Relaxed structures from a DFT study of these cases:
- H2O adsorbed on a full inhibitor layer of trimethoxy(propyl)silane (bound by Si(nPr)(OMe)3 → SiC5H13O2* + CH2O* + ½ H2; 2.0 per nm²) on bare W(110)
- the reaction C5H13O2Si* + H2O → C5H14O2Si + OH* at a full inhibitor layer of trimethoxy(propyl)silane (bound by Si(nPr)(OMe)3 → SiC5H13O2* + CH2O* + ½ H2; 2.0 per nm²) on bare W(110)
- the reaction C5H13O2Si* + H2O → C5H14O3Si + H* at a full inhibitor layer of trimethoxy(propyl)silane (bound by Si(nPr)(OMe)3 → SiC5H13O2* + CH2O* + ½ H2; 2.0 per nm²) on bare W(110)

They can include metastable forms and reference structures, such as a clean host or a free molecule. Learned potentials proposed many of the starting structures, and made any amorphous part.

A slab (C18H47O10Si3W84), relaxed in r2SCAN+rVV10 with the first 42 atoms held:
162
Lattice="12.9382 0 0 -5.9863 11.47 0 0 0 30" pbc="T T F"
W 3.862 0.273 6
W 11.586 0.819 6
W 6.373 1.365 6
W 1.159 1.912 6
W 8.883 2.458 6
W 3.669 3.004 6
W -1.545 3.55 6
W 6.179 4.096 6
W 0.965 4.643 6
W 8.69 5.189 6
W 3.476 5.735 6
W -1.738 6.281 6
W 5.986 6.827 6
W 0.772 7.374 6
W 8.497 7.92 6
W 3.283 8.466 6
W -1.931 9.012 6
W 5.793 9.558 6
W 0.579 10.104 6
W -4.635 10.651 6
W 3.09 11.197 6
W 0 0 8.235
W 7.724 0.546 8.235
W 2.51 1.092 8.235
W 10.235 1.639 8.235
W 5.021 2.185 8.235
W -0.193 2.731 8.235
W 7.531 3.277 8.235
W 2.317 3.823 8.235
W 10.042 4.37 8.235
W 4.828 4.916 8.235
W -0.386 5.462 8.235
W 7.338 6.008 8.235
W 2.124 6.554 8.235
W -3.09 7.101 8.235
W 4.635 7.647 8.235
W -0.579 8.193 8.235
W 7.145 8.739 8.235
W 1.931 9.285 8.235
W -3.283 9.832 8.235
W 4.441 10.378 8.235
W -0.772 10.924 8.235
W 11.596 0.815 10.446
W -4.622 10.638 10.413
W 3.87 0.277 10.48
W 6.376 1.367 10.481
W 1.154 1.922 10.472
W 8.871 2.468 10.479
W 3.679 3.004 10.489
W -1.552 3.521 10.489
W 6.17 4.102 10.503
W 0.961 4.651 10.45
W 8.694 5.183 10.493
W 3.478 5.732 10.494
W -1.74 6.276 10.464
W 5.99 6.809 10.453
W 0.803 7.376 10.452
W 8.494 7.904 10.476
W 3.27 8.475 10.478
W -1.932 9 10.465
W 5.778 9.562 10.459
W 0.57 10.113 10.476
W 3.088 11.204 10.495
W 6.97 11.401 12.549
W 7.704 0.535 12.622
W 2.452 1.055 12.65
W 10.087 4.412 12.644
W -0.359 5.42 12.59
W 4.573 7.726 12.642
W -0.542 8.125 12.596
W 7.18 8.741 12.62
W -3.3 9.818 12.62
W 10.194 1.628 12.745
W 4.995 2.17 12.708
W -0.195 2.748 12.684
W 7.498 3.274 12.684
W 2.303 3.79 12.694
W 4.816 4.944 12.72
W 7.346 6.025 12.713
W 2.123 6.505 12.71
W -3.053 7.17 12.725
W 1.918 9.324 12.682
W 4.469 10.419 12.698
W -0.793 10.916 12.662
O 11.71 1.825 14.314
C -1.96 8.558 14.347
O -2.034 10.001 14.279
C 11.72 0.39 14.364
O 8.552 6.552 14.413
C 7.431 7.382 14.496
H 12.8 0.078 14.586
H -0.842 8.327 14.57
H 7.713 8.48 14.634
O 10.012 4.263 14.848
Si 3.458 8.034 14.828
O 2.429 1.025 14.864
O 4.665 2.312 14.894
Si 2.946 2.685 14.864
Si 9.341 2.676 14.866
O 2.252 9.268 14.876
O 7.689 3.084 14.961
O 4.678 5.123 15.001
O 2.408 6.625 14.985
H 3.769 5.504 15.056
H 5.269 5.886 15.102
H 11.173 0.031 15.238
H 6.792 7.112 15.345
H -2.46 8.196 15.252
H -1.719 5.819 15.369
H -4.169 10.639 15.461
H 4.813 0.374 15.64
H 6.305 1.343 15.608
H 0.867 5.485 15.646
H 1.257 10.832 15.721
C 5.235 1.369 15.805
C -2.146 4.928 15.834
H 0.595 7.226 15.803
H 0.418 9.284 15.845
C 2.057 0.135 15.908
H 7.623 4.944 15.881
C 1.337 6.433 15.906
H 5.896 9.266 15.865
C 1.396 9.766 15.897
H 6.141 3.939 15.983
C 7.224 3.935 16.018
H -1.341 4.277 16.18
H 0.504 2.483 16.305
H 9.201 0.069 16.44
H 1.181 0.518 16.437
H 2.879 0.005 16.615
H 10.893 1.918 16.619
C 9.815 2.112 16.615
C 4.229 8.092 16.573
C 2.562 3.123 16.679
H 10.154 5.221 16.673
H 5.056 1.694 16.835
H 4.711 7.119 16.75
C 5.262 9.204 16.758
H 4.74 10.163 16.814
H 2.997 4.091 16.946
H 1.726 6.405 16.929
H 1.847 9.602 16.879
C 1.065 3.078 17.037
H 7.562 3.532 16.976
H 0.647 4.08 16.955
C 9.073 0.895 17.146
H 7.994 1.094 17.17
H 3.093 2.384 17.293
H 9.67 2.958 17.298
H 3.459 8.163 17.354
H 6.709 8.107 17.94
C 6.134 9.036 17.995
H 6.844 9.861 18.102
C 0.794 2.558 18.444
H 10.615 0.273 18.537
C 9.539 0.47 18.533
H 1.169 1.538 18.57
H -0.276 2.549 18.668
H 5.528 8.996 18.904
H 3.046 11.034 18.876
H 1.291 3.18 19.192
H 9.348 1.258 19.266

A slab (C18H45O9Si3W84), relaxed in r2SCAN+rVV10 with the first 42 atoms held:
159
Lattice="12.9382 0 0 -5.9863 11.47 0 0 0 30" pbc="T T F"
W 3.862 0.273 6
W 11.586 0.819 6
W 6.373 1.365 6
W 1.159 1.912 6
W 8.883 2.458 6
W 3.669 3.004 6
W -1.545 3.55 6
W 6.179 4.096 6
W 0.965 4.643 6
W 8.69 5.189 6
W 3.476 5.735 6
W -1.738 6.281 6
W 5.986 6.827 6
W 0.772 7.374 6
W 8.497 7.92 6
W 3.283 8.466 6
W -1.931 9.012 6
W 5.793 9.558 6
W 0.579 10.104 6
W -4.635 10.651 6
W 3.09 11.197 6
W 0 0 8.235
W 7.724 0.546 8.235
W 2.51 1.092 8.235
W 10.235 1.639 8.235
W 5.021 2.185 8.235
W -0.193 2.731 8.235
W 7.531 3.277 8.235
W 2.317 3.823 8.235
W 10.042 4.37 8.235
W 4.828 4.916 8.235
W -0.386 5.462 8.235
W 7.338 6.008 8.235
W 2.124 6.554 8.235
W -3.09 7.101 8.235
W 4.635 7.647 8.235
W -0.579 8.193 8.235
W 7.145 8.739 8.235
W 1.931 9.285 8.235
W -3.283 9.832 8.235
W 4.441 10.378 8.235
W -0.772 10.924 8.235
W 5.995 6.821 10.441
W -4.623 10.643 10.417
W 3.869 0.276 10.484
W 11.592 0.816 10.451
W 6.377 1.364 10.48
W 1.152 1.924 10.477
W 8.873 2.466 10.475
W 3.672 2.993 10.476
W -1.552 3.52 10.492
W 6.171 4.103 10.49
W 0.96 4.651 10.454
W 8.694 5.188 10.492
W 3.482 5.73 10.487
W -1.741 6.278 10.465
W 0.804 7.376 10.455
W 8.497 7.907 10.479
W 3.271 8.47 10.485
W -1.93 9.003 10.468
W 5.776 9.561 10.463
W 0.571 10.112 10.479
W 3.087 11.2 10.497
W 7.708 0.526 12.626
W 10.084 4.417 12.644
W 4.807 4.947 12.637
W -0.367 5.42 12.592
W -0.541 8.131 12.594
W 7.175 8.745 12.621
W -3.301 9.829 12.631
W 6.974 11.408 12.56
W 2.456 1.069 12.669
W 10.195 1.622 12.744
W 5.004 2.172 12.697
W -0.2 2.746 12.692
W 7.495 3.285 12.663
W 2.324 3.801 12.698
W 7.323 6.035 12.715
W 2.116 6.501 12.733
W -3.058 7.174 12.728
W 4.585 7.684 12.654
W 1.935 9.318 12.697
W 4.472 10.41 12.696
W -0.79 10.921 12.668
O 11.671 1.83 14.334
C -1.965 8.569 14.347
O -2.05 10.013 14.289
C 11.681 0.392 14.362
O 8.535 6.559 14.406
C 7.415 7.394 14.491
H 12.766 0.084 14.57
H -0.845 8.353 14.566
H 7.699 8.486 14.65
Si 3.046 2.745 14.847
Si 9.257 2.68 14.843
Si 3.453 7.882 14.846
O 2.552 1.063 14.87
O 4.762 2.367 14.887
O 7.622 3.184 14.895
O 9.994 4.24 14.856
O 2.253 6.641 14.937
O 2.383 9.262 14.888
H 11.151 0.018 15.24
H 6.734 7.083 15.285
H -2.461 8.198 15.251
H 6.179 4.493 15.507
H -4.322 10.808 15.506
H 6.342 1.296 15.594
H -1.002 4.302 15.569
H -1.911 5.837 15.576
H 0.293 6.794 15.566
H 4.783 0.438 15.672
H 1.06 10.574 15.721
C 5.28 1.402 15.808
C -1.977 4.764 15.759
C 1.954 0.309 15.912
C 7.133 4.112 15.871
H 1.109 5.257 15.893
C 1.237 6.34 15.88
H 0.618 8.875 15.924
H 5.812 9.233 15.867
C 1.451 9.578 15.923
H 7.839 4.936 15.992
H 9.151 0.024 16.32
H 1.071 0.826 16.305
H 3.5 5.211 16.469
C 9.632 2.096 16.603
H 4.864 6.965 16.614
C 4.274 7.889 16.555
H 2.672 0.155 16.721
H 10.719 1.994 16.693
C 2.727 3.21 16.664
H 5.135 1.763 16.832
H 1.66 3.437 16.776
H 6.99 3.584 16.818
H -2.289 4.581 16.789
C 5.191 9.095 16.76
H 4.58 9.999 16.837
H 1.524 6.701 16.87
H 1.956 9.559 16.892
C 8.952 0.811 17.054
H 7.865 0.947 17.05
H 4.629 4.079 17.157
C 3.575 4.375 17.168
H 2.906 2.333 17.299
H 9.351 2.913 17.281
H 3.542 7.826 17.372
H 6.731 8.103 17.916
C 6.082 8.98 17.99
H 6.722 9.86 18.108
C 9.396 0.365 18.442
H 10.479 0.222 18.477
C 3.202 4.829 18.574
H 2.155 5.14 18.62
H 2.94 10.893 18.74
H 3.818 5.669 18.905
H 5.487 8.875 18.901
H 9.14 1.117 19.191
H 3.329 4.015 19.293

A slab (C18H45O9Si3W84), relaxed in r2SCAN+rVV10 with the first 42 atoms held:
159
Lattice="12.9382 0 0 -5.9863 11.47 0 0 0 30" pbc="T T F"
W 3.862 0.273 6
W 11.586 0.819 6
W 6.373 1.365 6
W 1.159 1.912 6
W 8.883 2.458 6
W 3.669 3.004 6
W -1.545 3.55 6
W 6.179 4.096 6
W 0.965 4.643 6
W 8.69 5.189 6
W 3.476 5.735 6
W -1.738 6.281 6
W 5.986 6.827 6
W 0.772 7.374 6
W 8.497 7.92 6
W 3.283 8.466 6
W -1.931 9.012 6
W 5.793 9.558 6
W 0.579 10.104 6
W -4.635 10.651 6
W 3.09 11.197 6
W 0 0 8.235
W 7.724 0.546 8.235
W 2.51 1.092 8.235
W 10.235 1.639 8.235
W 5.021 2.185 8.235
W -0.193 2.731 8.235
W 7.531 3.277 8.235
W 2.317 3.823 8.235
W 10.042 4.37 8.235
W 4.828 4.916 8.235
W -0.386 5.462 8.235
W 7.338 6.008 8.235
W 2.124 6.554 8.235
W -3.09 7.101 8.235
W 4.635 7.647 8.235
W -0.579 8.193 8.235
W 7.145 8.739 8.235
W 1.931 9.285 8.235
W -3.283 9.832 8.235
W 4.441 10.378 8.235
W -0.772 10.924 8.235
W 11.593 0.815 10.449
W 5.997 6.82 10.439
W -4.62 10.644 10.416
W 3.868 0.278 10.485
W 6.376 1.365 10.48
W 1.151 1.924 10.479
W 8.872 2.466 10.473
W 3.672 2.994 10.476
W -1.553 3.52 10.496
W 6.171 4.104 10.49
W 0.958 4.651 10.455
W 8.697 5.188 10.494
W 3.481 5.731 10.488
W -1.741 6.278 10.467
W 0.804 7.375 10.456
W 8.498 7.907 10.48
W 3.271 8.468 10.482
W -1.929 9.003 10.47
W 5.778 9.561 10.462
W 0.569 10.112 10.477
W 3.086 11.2 10.493
W 7.705 0.528 12.623
W 4.806 4.948 12.638
W -0.366 5.419 12.595
W 4.594 7.678 12.648
W -0.538 8.134 12.597
W 7.18 8.741 12.622
W -3.303 9.832 12.634
W -5.955 11.408 12.556
W 2.454 1.075 12.675
W 10.185 1.626 12.738
W 5.005 2.174 12.7
W -0.208 2.739 12.699
W 7.498 3.285 12.66
W 2.321 3.809 12.691
W 10.088 4.414 12.653
W 7.328 6.033 12.716
W 2.117 6.506 12.743
W -3.053 7.173 12.731
W 1.934 9.313 12.688
W 4.477 10.405 12.681
W -0.792 10.926 12.668
C 11.677 0.358 14.328
O 11.643 1.796 14.344
O -2.055 10.02 14.292
O 8.541 6.556 14.408
C -1.96 8.576 14.351
C 7.42 7.392 14.492
H 12.747 0.055 14.591
H -0.838 8.374 14.571
H 7.703 8.485 14.65
Si 3.052 2.768 14.837
Si 3.496 7.902 14.848
O 2.407 9.269 14.847
O 2.556 1.087 14.88
O 4.764 2.378 14.898
Si 9.254 2.641 14.862
O 7.62 3.179 14.881
O 9.995 4.198 14.871
O 2.298 6.66 14.968
H 5.102 11.409 15.146
H 6.738 7.082 15.286
H -2.456 8.204 15.254
H 6.201 4.548 15.417
H -4.323 10.843 15.535
H -1.962 5.83 15.593
H 4.805 0.438 15.654
H 6.337 1.349 15.696
H -1.049 4.302 15.689
H 0.494 7.379 15.705
C 5.259 1.415 15.836
C 7.116 4.125 15.833
C -2.035 4.763 15.807
H 0.76 5.624 15.805
H 0.65 9.791 15.797
H 1.927 11.022 15.782
C 1.934 0.356 15.924
C 1.235 6.601 15.909
H 5.776 9.386 15.915
C 1.727 9.952 15.892
H 7.847 4.919 15.996
H 1.037 0.876 16.28
H 3.542 5.271 16.451
C 2.687 3.306 16.622
C 4.286 7.977 16.572
C 9.443 2.052 16.662
H 1.636 3.62 16.661
H 4.929 7.091 16.655
H 2.633 0.228 16.756
H 11.215 0.814 16.83
H 8.748 1.212 16.79
H 6.893 3.604 16.767
H -2.406 4.611 16.824
C 5.124 9.238 16.785
H 4.46 10.111 16.815
H 5.031 1.752 16.853
H 1.632 6.719 16.92
H 2.08 9.602 16.865
H 11.511 2.494 17.149
H 4.628 4.086 17.124
C 3.588 4.424 17.14
H 8.995 2.869 17.248
C 10.784 1.694 17.309
H 2.765 2.44 17.292
H 3.544 7.876 17.375
H 6.676 8.372 18.021
C 5.97 9.207 18.052
H 6.546 10.129 18.172
C 3.236 4.87 18.555
H 2.197 5.206 18.613
C 10.639 1.418 18.801
H 3.875 5.69 18.892
H 5.347 9.081 18.941
H 9.951 0.587 18.978
H 11.597 1.16 19.258
H 10.241 2.291 19.326
H 3.347 4.045 19.263

A slab (C13H33O8Si2W84), relaxed in r2SCAN+rVV10 with the first 42 atoms held:
140
Lattice="12.9382 0 0 -5.9863 11.47 0 0 0 30" pbc="T T F"
W 3.862 0.273 6
W 11.586 0.819 6
W 6.373 1.365 6
W 1.159 1.912 6
W 8.883 2.458 6
W 3.669 3.004 6
W -1.545 3.55 6
W 6.179 4.096 6
W 0.965 4.643 6
W 8.69 5.189 6
W 3.476 5.735 6
W -1.738 6.281 6
W 5.986 6.827 6
W 0.772 7.374 6
W 8.497 7.92 6
W 3.283 8.466 6
W -1.931 9.012 6
W 5.793 9.558 6
W 0.579 10.104 6
W -4.635 10.651 6
W 3.09 11.197 6
W 0 0 8.235
W 7.724 0.546 8.235
W 2.51 1.092 8.235
W 10.235 1.639 8.235
W 5.021 2.185 8.235
W -0.193 2.731 8.235
W 7.531 3.277 8.235
W 2.317 3.823 8.235
W 10.042 4.37 8.235
W 4.828 4.916 8.235
W -0.386 5.462 8.235
W 7.338 6.008 8.235
W 2.124 6.554 8.235
W -3.09 7.101 8.235
W 4.635 7.647 8.235
W -0.579 8.193 8.235
W 7.145 8.739 8.235
W 1.931 9.285 8.235
W -3.283 9.832 8.235
W 4.441 10.378 8.235
W -0.772 10.924 8.235
W 0.948 4.635 10.434
W 0.793 7.373 10.439
W -4.619 10.646 10.418
W 3.87 0.28 10.487
W 11.597 0.816 10.45
W 6.379 1.365 10.482
W 1.153 1.924 10.482
W 8.87 2.464 10.475
W 3.676 2.999 10.478
W -1.553 3.521 10.492
W 6.172 4.1 10.489
W 8.695 5.187 10.488
W 3.485 5.729 10.485
W -1.739 6.282 10.471
W 5.972 6.827 10.491
W 8.496 7.909 10.48
W 3.291 8.486 10.471
W -1.928 9.002 10.476
W 5.779 9.559 10.466
W 0.578 10.11 10.486
W 3.091 11.206 10.492
W 7.723 0.494 12.639
W 10.088 4.409 12.649
W -0.368 5.405 12.599
W 2.069 6.558 12.567
W -0.523 8.131 12.626
W 7.18 8.733 12.621
W 1.956 9.3 12.637
W -3.305 9.838 12.626
W 6.97 11.404 12.558
W 2.452 1.09 12.677
W 10.203 1.615 12.723
W 5.008 2.189 12.688
W -0.197 2.742 12.7
W 7.498 3.288 12.662
W 2.305 3.839 12.689
W 4.79 4.945 12.696
W 7.407 6.007 12.697
W -3.029 7.171 12.739
W 4.586 7.68 12.696
W 4.448 10.379 12.692
W -0.776 10.915 12.676
C 11.659 0.365 14.348
O 11.65 1.804 14.33
O -2.051 10.014 14.278
O 4.674 6.334 14.369
O 8.54 6.567 14.406
C -1.923 8.572 14.37
C 7.402 7.387 14.481
H 12.739 0.053 14.571
H -0.82 8.383 14.646
H 7.668 8.473 14.677
Si 9.217 2.624 14.826
Si 3.099 2.835 14.822
H 3.817 6.175 14.789
O 2.547 1.178 14.903
O 4.792 2.369 14.861
O 7.595 3.163 14.881
O 9.981 4.161 14.875
H 6.697 7.041 15.236
H -2.466 8.202 15.244
H 5.124 11.445 15.21
H -1.003 4.522 15.434
H 6.32 1.192 15.527
H 6.158 4.47 15.532
H 1.601 5.732 15.504
H -4.323 10.963 15.64
H 4.711 0.457 15.684
C 5.28 1.383 15.781
C -2.019 4.704 15.8
C 7.119 4.088 15.871
H -2.195 5.779 15.86
H 2.887 11.358 15.85
C 1.885 0.511 15.965
H 7.828 4.911 15.98
H 0.957 1.029 16.231
H 0.734 3.587 16.428
C 9.537 1.847 16.516
H 10.622 1.732 16.616
C 2.893 3.483 16.594
C 1.481 5.596 16.585
H 2.539 0.47 16.841
C 8.847 0.5 16.761
H 5.205 1.774 16.8
H 6.999 3.555 16.818
H -2.15 4.246 16.782
H 3.701 4.209 16.763
C 1.541 4.119 16.948
H 0.524 6.048 16.86
H 7.786 0.667 16.97
H 2.272 6.154 17.095
H 3.106 2.647 17.271
H 9.243 2.563 17.295
H 4.534 10.97 17.709
C 3.482 11.189 17.913
H 1.345 4.001 18.019
H 2.969 10.239 18.074
H 9.427 0.29 18.845

A molecule (C5H14O2Si), relaxed in r2SCAN+rVV10:
22
C5H14O2Si
Si -0.708 0.019 -0.547
C 1.734 -1.556 2.509
C 1.322 -0.903 1.195
C -0.195 -0.721 1.071
H 2.817 -1.672 2.579
H 1.403 -0.956 3.36
H 1.283 -2.545 2.608
H 1.812 0.072 1.104
H 1.692 -1.507 0.359
H -0.702 -1.684 1.197
H -0.563 -0.077 1.878
C 1.161 1.65 -1.667
O 0.032 1.454 -0.836
H 1.227 0.884 -2.446
H 2.081 1.628 -1.077
H 1.077 2.627 -2.144
C -3.045 0.857 -1.537
O -2.32 0.269 -0.468
H -4.104 0.83 -1.282
H -2.742 1.897 -1.688
H -2.895 0.305 -2.471
H -0.367 -0.87 -1.699
